Relaxed structures from a DFT study of gaseous SnMe3(NEt2); name: (diethylamido)trimethyltin

They can include metastable forms and fragments. An ion may have rearranged or come apart. Learned potentials proposed many of the starting structures.

The neutral form of SnMe3(NEt2) (7 C, 19 H, 1 N and 1 Sn atoms, singlet), relaxed in ωB97X-D3(BJ):
28
pbc="F F F"
Sn -0.022 0.356 -1.054
C -1.85 0.452 -2.145
H -2.332 -0.537 -2.147
H -1.657 0.749 -3.187
H -2.544 1.178 -1.699
C 0.598 2.306 -0.437
H -0.13 2.745 0.261
H 0.69 2.976 -1.305
H 1.574 2.255 0.069
C 1.477 -0.57 -2.253
H 2.436 -0.634 -1.719
H 1.169 -1.586 -2.542
H 1.632 0.016 -3.172
C -2.269 0.374 1.378
C -0.947 -0.294 1.737
N -0.274 -0.847 0.572
C 0.852 -1.708 0.907
C 2.07 -1.004 1.516
H -2.804 0.693 2.286
H -2.118 1.275 0.761
H -2.914 -0.318 0.814
H -0.322 0.437 2.295
H -1.147 -1.122 2.446
H 1.166 -2.243 -0.005
H 0.501 -2.49 1.609
H 2.878 -1.722 1.73
H 2.47 -0.242 0.826
H 1.815 -0.497 2.46

The cation of SnMe3(NEt2) (7 C, 19 H, 1 N and 1 Sn atoms, charge +1, doublet), relaxed in ωB97X-D3(BJ):
28
pbc="F F F"
Sn 0.002 0.892 -1.151
C -1.98 0.711 -1.853
H -2.172 -0.305 -2.224
H -2.132 1.417 -2.684
H -2.702 0.956 -1.062
C 0.459 2.692 -0.147
H -0.277 2.888 0.646
H 0.424 3.527 -0.862
H 1.465 2.651 0.293
C 1.513 0.031 -2.345
H 2.478 0.016 -1.82
H 1.24 -0.992 -2.642
H 1.631 0.631 -3.259
C -2.132 -1.586 1.181
C -1.145 -0.446 1.488
N -0.042 -0.473 0.553
C 1.06 -1.361 0.847
C 2.214 -0.556 1.467
H -2.959 -1.541 1.904
H -2.548 -1.487 0.169
H -1.648 -2.569 1.272
H -1.655 0.526 1.407
H -0.75 -0.554 2.512
H 1.395 -1.821 -0.096
H 0.732 -2.156 1.535
H 3.046 -1.239 1.691
H 2.582 0.217 0.775
H 1.901 -0.071 2.403

The anion of SnMe3(NEt2) (7 C, 19 H, 1 N and 1 Sn atoms, charge -1, doublet), relaxed in ωB97X-D3(BJ):
28
pbc="F F F"
Sn 0.352 1.143 -0.46
C -1.567 1.265 -1.501
H -2.065 0.283 -1.503
H -1.376 1.571 -2.545
H -2.247 2.007 -1.049
C 1.063 3.211 -1.124
H 0.485 3.998 -0.612
H 0.917 3.299 -2.217
H 2.133 3.341 -0.886
C 1.496 0.078 -1.991
H 2.581 0.07 -1.793
H 1.146 -0.963 -2.088
H 1.332 0.595 -2.954
C -2.271 -0.048 1.593
C -0.886 -0.628 1.863
N -0.093 -0.776 0.661
C 1.133 -1.49 0.961
C 0.954 -3.015 0.992
H -2.871 -0.013 2.52
H -2.201 0.976 1.195
H -2.807 -0.659 0.848
H -0.375 0.015 2.624
H -1.02 -1.613 2.36
H 1.585 -1.167 1.93
H 1.889 -1.257 0.192
H 1.906 -3.529 1.22
H 0.217 -3.323 1.752
H 0.591 -3.369 0.013

The neutral form of SnMe2(NEt2) (6 C, 16 H, 1 N and 1 Sn atoms, doublet), relaxed in ωB97X-D3(BJ):
24
pbc="F F F"
Sn -1.201 -0.941 -0.846
C -1.851 0.526 -2.289
H -2.829 0.238 -2.703
H -1.949 1.502 -1.786
H -1.135 0.622 -3.118
C -2.69 -1.105 0.708
H -2.856 -0.108 1.146
H -2.368 -1.794 1.502
H -3.636 -1.475 0.287
C 2.392 -0.208 -1.36
C 1.353 0.693 -0.686
N 0.349 -0.013 0.096
C 0.798 -0.477 1.403
C 0.755 0.627 2.462
H 2.93 -0.824 -0.622
H 3.138 0.389 -1.91
H 1.902 -0.891 -2.073
H 0.837 1.29 -1.457
H 1.868 1.426 -0.037
H 1.819 -0.902 1.351
H 0.148 -1.306 1.731
H 1.398 1.477 2.184
H 1.101 0.249 3.438
H -0.272 1.006 2.577

The cation of SnMe2(NEt2) (6 C, 16 H, 1 N and 1 Sn atoms, charge +1, singlet), relaxed in ωB97X-D3(BJ):
24
pbc="F F F"
Sn -1.448 -0.21 -0.532
C -1.819 0.596 -2.433
H -2.842 0.359 -2.753
H -1.687 1.687 -2.392
H -1.097 0.175 -3.148
C -2.716 -1.253 0.775
H -2.737 -0.734 1.744
H -2.318 -2.268 0.922
H -3.73 -1.309 0.359
C 2.335 -0.246 -1.364
C 1.385 0.728 -0.675
N 0.351 0.052 0.127
C 0.765 -0.416 1.461
C 0.781 0.698 2.503
H 2.851 -0.893 -0.639
H 3.104 0.305 -1.926
H 1.79 -0.893 -2.071
H 0.89 1.365 -1.426
H 1.942 1.413 -0.016
H 1.761 -0.879 1.373
H 0.083 -1.22 1.781
H 1.46 1.514 2.216
H 1.122 0.306 3.473
H -0.226 1.123 2.639

The anion of SnMe2(NEt2) (6 C, 16 H, 1 N and 1 Sn atoms, charge -1, singlet), relaxed in ωB97X-D3(BJ):
24
pbc="F F F"
Sn 1.665 -0.854 0.128
C 0.552 -2.778 0.076
H 1.078 -3.497 0.731
H -0.469 -2.634 0.473
H 0.484 -3.228 -0.929
C 1.378 -0.697 2.328
H 1.887 0.172 2.779
H 0.297 -0.626 2.546
H 1.773 -1.611 2.809
C 0.68 2.345 0.812
C 0.142 1.752 -0.488
N -0.089 0.325 -0.397
C -0.753 -0.155 -1.592
C -2.264 0.12 -1.616
H 0.771 3.443 0.735
H 1.676 1.94 1.051
H 0.011 2.099 1.652
H -0.8 2.284 -0.74
H 0.853 2.01 -1.316
H -0.613 -1.246 -1.668
H -0.302 0.271 -2.524
H -2.728 -0.271 -2.54
H -2.486 1.199 -1.562
H -2.745 -0.365 -0.75
